Relaxed structures from a DFT study of AlI3 adsorbed on Al/Ni-terminated NiAl(110)

They can include metastable forms and reference structures, such as a clean host or a free molecule. Learned potentials proposed many of the starting structures, and made any amorphous part.

A slab (Al33I3Ni32), relaxed in rev-vdW-DF2 with the first 32 atoms held:
68
Lattice="9.9787 0 0 -3.3262 9.408 0 0 0 22.5" pbc="T T F"
Ni 0 0 6
Al 2.495 0 6
Ni 4.989 0 6
Al 7.484 0 6
Al -0.832 2.352 6
Ni 1.663 2.352 6
Al 4.158 2.352 6
Ni 6.652 2.352 6
Ni -1.663 4.704 6
Al 0.832 4.704 6
Ni 3.326 4.704 6
Al 5.821 4.704 6
Al -2.495 7.056 6
Ni 0 7.056 6
Al 2.495 7.056 6
Ni 4.989 7.056 6
Al 0.832 1.176 8.037
Ni 3.326 1.176 8.037
Al 5.821 1.176 8.037
Ni 8.316 1.176 8.037
Ni 0 3.528 8.037
Al 2.495 3.528 8.037
Ni 4.989 3.528 8.037
Al 7.484 3.528 8.037
Al -0.832 5.88 8.037
Ni 1.663 5.88 8.037
Al 4.158 5.88 8.037
Ni 6.653 5.88 8.037
Ni -1.663 8.232 8.037
Al 0.832 8.232 8.037
Ni 3.326 8.232 8.037
Al 5.821 8.232 8.037
Al 2.521 0.018 10.036
Al 4.171 2.344 10.041
Ni 6.661 2.332 10.039
Ni 1.684 2.378 10.024
Al 0.842 4.713 10.042
Ni 3.335 4.69 10.028
Al 2.49 7.04 10.033
Ni -0.011 7.082 10.044
Ni 1.685 9.402 10.033
Al 7.509 0.002 10.081
Al 9.153 2.326 10.077
Al 5.839 4.697 10.092
Ni 8.318 4.692 10.071
Ni 4.987 7.022 10.062
Al 7.475 7.014 10.062
Ni -3.296 9.394 10.07
Ni 3.369 1.18 11.979
Ni 0.045 3.546 11.964
Ni 4.989 3.466 11.972
Ni 1.689 5.87 11.979
Ni -1.626 8.22 11.962
Ni 3.309 8.162 11.954
Ni 8.377 1.145 12.089
Al 0.905 1.191 12.101
Al 7.513 3.478 12.122
Ni 6.675 5.849 12.127
Al -0.763 5.876 12.127
Al 5.829 8.201 12.068
Al 5.837 1.146 12.154
Al 2.518 3.522 12.198
Al 4.147 5.832 12.153
Al 0.851 8.22 12.189
Al -2.036 8.045 14.215
I 8.928 0.232 14.673
I 6.812 5.686 14.874
I -0.417 8.667 16.052

A slab (Al33I3Ni32), relaxed in rev-vdW-DF2 with the first 32 atoms held:
68
Lattice="9.9787 0 0 -3.3262 9.408 0 0 0 22.5" pbc="T T F"
Ni 0 0 6
Al 2.495 0 6
Ni 4.989 0 6
Al 7.484 0 6
Al -0.832 2.352 6
Ni 1.663 2.352 6
Al 4.158 2.352 6
Ni 6.652 2.352 6
Ni -1.663 4.704 6
Al 0.832 4.704 6
Ni 3.326 4.704 6
Al 5.821 4.704 6
Al -2.495 7.056 6
Ni 0 7.056 6
Al 2.495 7.056 6
Ni 4.989 7.056 6
Al 0.832 1.176 8.037
Ni 3.326 1.176 8.037
Al 5.821 1.176 8.037
Ni 8.316 1.176 8.037
Ni 0 3.528 8.037
Al 2.495 3.528 8.037
Ni 4.989 3.528 8.037
Al 7.484 3.528 8.037
Al -0.832 5.88 8.037
Ni 1.663 5.88 8.037
Al 4.158 5.88 8.037
Ni 6.653 5.88 8.037
Ni -1.663 8.232 8.037
Al 0.832 8.232 8.037
Ni 3.326 8.232 8.037
Al 5.821 8.232 8.037
Al -0.827 2.346 10.039
Ni 6.658 2.364 10.022
Ni 3.336 4.714 10.022
Al 5.82 4.703 10.046
Al 7.464 7.028 10.026
Al 2.488 7.058 10.039
Al 2.515 0.029 10.067
Ni 4.987 0.016 10.056
Al 7.484 0.006 10.051
Al 4.154 2.347 10.094
Ni 1.679 2.355 10.055
Ni -1.655 4.7 10.056
Al 0.837 4.707 10.051
Ni -0.035 7.048 10.052
Ni 4.983 7.062 10.056
Ni 6.657 9.372 10.052
Ni -1.692 8.191 11.931
Ni 8.323 1.186 11.964
Ni 0.002 3.52 11.963
Ni 5.015 3.564 11.98
Ni 1.669 5.89 11.964
Ni 6.645 5.869 11.968
Ni 3.318 8.231 11.963
Al 0.809 1.175 12.1
Ni 3.337 1.191 12.112
Al 5.854 1.195 12.139
Al 2.502 3.565 12.139
Al 0.838 8.21 12.1
Al 7.488 3.524 12.179
Al 4.153 5.883 12.179
Al -0.818 5.868 12.26
Al 5.805 8.241 12.259
Al -1.708 8.168 14.23
I 3.132 0.883 14.897
I -0.633 6.048 15.319
I 5.915 8.488 15.319

A slab (Al33I3Ni32), relaxed in rev-vdW-DF2 with the first 32 atoms held:
68
Lattice="9.9787 0 0 -3.3262 9.408 0 0 0 22.5" pbc="T T F"
Ni 0 0 6
Al 2.495 0 6
Ni 4.989 0 6
Al 7.484 0 6
Al -0.832 2.352 6
Ni 1.663 2.352 6
Al 4.158 2.352 6
Ni 6.652 2.352 6
Ni -1.663 4.704 6
Al 0.832 4.704 6
Ni 3.326 4.704 6
Al 5.821 4.704 6
Al -2.495 7.056 6
Ni 0 7.056 6
Al 2.495 7.056 6
Ni 4.989 7.056 6
Al 0.832 1.176 8.037
Ni 3.326 1.176 8.037
Al 5.821 1.176 8.037
Ni 8.316 1.176 8.037
Ni 0 3.528 8.037
Al 2.495 3.528 8.037
Ni 4.989 3.528 8.037
Al 7.484 3.528 8.037
Al -0.832 5.88 8.037
Ni 1.663 5.88 8.037
Al 4.158 5.88 8.037
Ni 6.653 5.88 8.037
Ni -1.663 8.232 8.037
Al 0.832 8.232 8.037
Ni 3.326 8.232 8.037
Al 5.821 8.232 8.037
Al 7.51 0.018 10.036
Al -0.818 2.344 10.041
Ni 1.672 2.332 10.04
Ni 6.674 2.378 10.024
Ni -1.655 4.69 10.028
Al 5.831 4.713 10.043
Al 7.48 7.04 10.033
Ni 4.978 7.082 10.044
Ni -3.305 9.402 10.033
Al 2.519 0.001 10.081
Al 4.164 2.327 10.077
Al 0.85 4.697 10.092
Ni 3.329 4.692 10.071
Ni -0.003 7.022 10.062
Al 2.486 7.014 10.063
Ni 1.693 9.393 10.07
Ni 8.358 1.181 11.979
Ni -0.001 3.466 11.972
Ni 5.035 3.546 11.964
Ni 6.678 5.871 11.98
Ni -1.681 8.161 11.955
Ni 3.364 8.222 11.962
Ni 3.387 1.145 12.088
Al 5.894 1.192 12.1
Al 2.525 3.477 12.122
Ni 1.685 5.847 12.127
Al 4.226 5.876 12.128
Al 0.841 8.2 12.067
Al 0.847 1.146 12.153
Al 7.507 3.522 12.198
Al -0.843 5.832 12.152
Al 5.84 8.221 12.188
Al 2.95 8.043 14.215
I 3.93 0.223 14.671
I 1.819 5.683 14.872
I 4.563 8.666 16.057

A slab (Al33I3Ni32), relaxed in rev-vdW-DF2 with the first 32 atoms held:
68
Lattice="9.9787 0 0 -3.3262 9.408 0 0 0 22.5" pbc="T T F"
Ni 0 0 6
Al 2.495 0 6
Ni 4.989 0 6
Al 7.484 0 6
Al -0.832 2.352 6
Ni 1.663 2.352 6
Al 4.158 2.352 6
Ni 6.652 2.352 6
Ni -1.663 4.704 6
Al 0.832 4.704 6
Ni 3.326 4.704 6
Al 5.821 4.704 6
Al -2.495 7.056 6
Ni 0 7.056 6
Al 2.495 7.056 6
Ni 4.989 7.056 6
Al 0.832 1.176 8.037
Ni 3.326 1.176 8.037
Al 5.821 1.176 8.037
Ni 8.316 1.176 8.037
Ni 0 3.528 8.037
Al 2.495 3.528 8.037
Ni 4.989 3.528 8.037
Al 7.484 3.528 8.037
Al -0.832 5.88 8.037
Ni 1.663 5.88 8.037
Al 4.158 5.88 8.037
Ni 6.653 5.88 8.037
Ni -1.663 8.232 8.037
Al 0.832 8.232 8.037
Ni 3.326 8.232 8.037
Al 5.821 8.232 8.037
Al -0.827 2.346 10.04
Ni 6.659 2.364 10.021
Ni 3.336 4.712 10.022
Al 5.821 4.703 10.047
Al 7.465 7.028 10.026
Al 2.489 7.057 10.04
Al 2.515 0.028 10.066
Ni 4.987 0.015 10.056
Al 7.485 0.005 10.051
Al 4.155 2.346 10.094
Ni 1.68 2.354 10.056
Ni -1.655 4.7 10.055
Al 0.837 4.705 10.051
Ni -0.034 7.048 10.052
Ni 4.983 7.061 10.055
Ni 6.658 9.373 10.052
Ni -1.69 8.194 11.932
Ni 8.321 1.184 11.964
Ni 0.002 3.52 11.964
Ni 5.015 3.564 11.981
Ni 1.669 5.89 11.964
Ni 6.646 5.871 11.969
Ni 3.32 8.231 11.963
Al 0.808 1.174 12.1
Ni 3.336 1.187 12.112
Al 5.853 1.195 12.139
Al 2.502 3.564 12.139
Al 0.839 8.209 12.101
Al 7.488 3.524 12.178
Al 4.153 5.883 12.179
Al -0.819 5.868 12.258
Al 5.806 8.24 12.261
Al -1.697 8.178 14.229
I 3.144 0.89 14.901
I -0.617 6.061 15.321
I 5.929 8.498 15.326

A slab (Al33I3Ni32), relaxed in rev-vdW-DF2 with the first 32 atoms held:
68
Lattice="9.9787 0 0 -3.3262 9.408 0 0 0 22.5" pbc="T T F"
Ni 0 0 6
Al 2.495 0 6
Ni 4.989 0 6
Al 7.484 0 6
Al -0.832 2.352 6
Ni 1.663 2.352 6
Al 4.158 2.352 6
Ni 6.652 2.352 6
Ni -1.663 4.704 6
Al 0.832 4.704 6
Ni 3.326 4.704 6
Al 5.821 4.704 6
Al -2.495 7.056 6
Ni 0 7.056 6
Al 2.495 7.056 6
Ni 4.989 7.056 6
Al 0.832 1.176 8.037
Ni 3.326 1.176 8.037
Al 5.821 1.176 8.037
Ni 8.316 1.176 8.037
Ni 0 3.528 8.037
Al 2.495 3.528 8.037
Ni 4.989 3.528 8.037
Al 7.484 3.528 8.037
Al -0.832 5.88 8.037
Ni 1.663 5.88 8.037
Al 4.158 5.88 8.037
Ni 6.653 5.88 8.037
Ni -1.663 8.232 8.037
Al 0.832 8.232 8.037
Ni 3.326 8.232 8.037
Al 5.821 8.232 8.037
Al -0.825 2.35 10.04
Al 4.178 2.38 10.026
Al 5.822 4.705 10.046
Ni 8.307 4.695 10.022
Ni 4.984 7.044 10.022
Al 2.491 7.061 10.04
Ni 4.985 0.035 10.052
Ni 6.66 2.346 10.055
Ni 1.698 2.359 10.052
Al 0.826 4.702 10.051
Ni 3.319 4.708 10.056
Al -2.491 7.061 10.094
Ni -0.016 7.054 10.055
Al -0.851 9.38 10.066
Al 4.158 9.402 10.051
Ni 6.656 9.392 10.055
Ni 3.354 1.215 11.932
Ni 8.323 1.177 11.963
Ni -0.005 3.518 11.964
Ni 4.997 3.538 11.968
Ni 6.627 5.844 11.98
Ni 1.662 5.887 11.963
Ni 3.319 8.223 11.964
Al 0.825 1.198 12.1
Al -0.838 5.843 12.139
Ni -1.672 8.218 12.11
Al 0.855 8.233 12.1
Al 5.789 8.213 12.139
Al 7.489 3.525 12.179
Al 4.154 5.884 12.179
Al 5.836 1.168 12.257
Al 2.482 3.54 12.258
Al 3.366 1.234 14.231
I -1.468 8.515 14.898
I 5.718 0.909 15.324
I 2.288 3.35 15.325
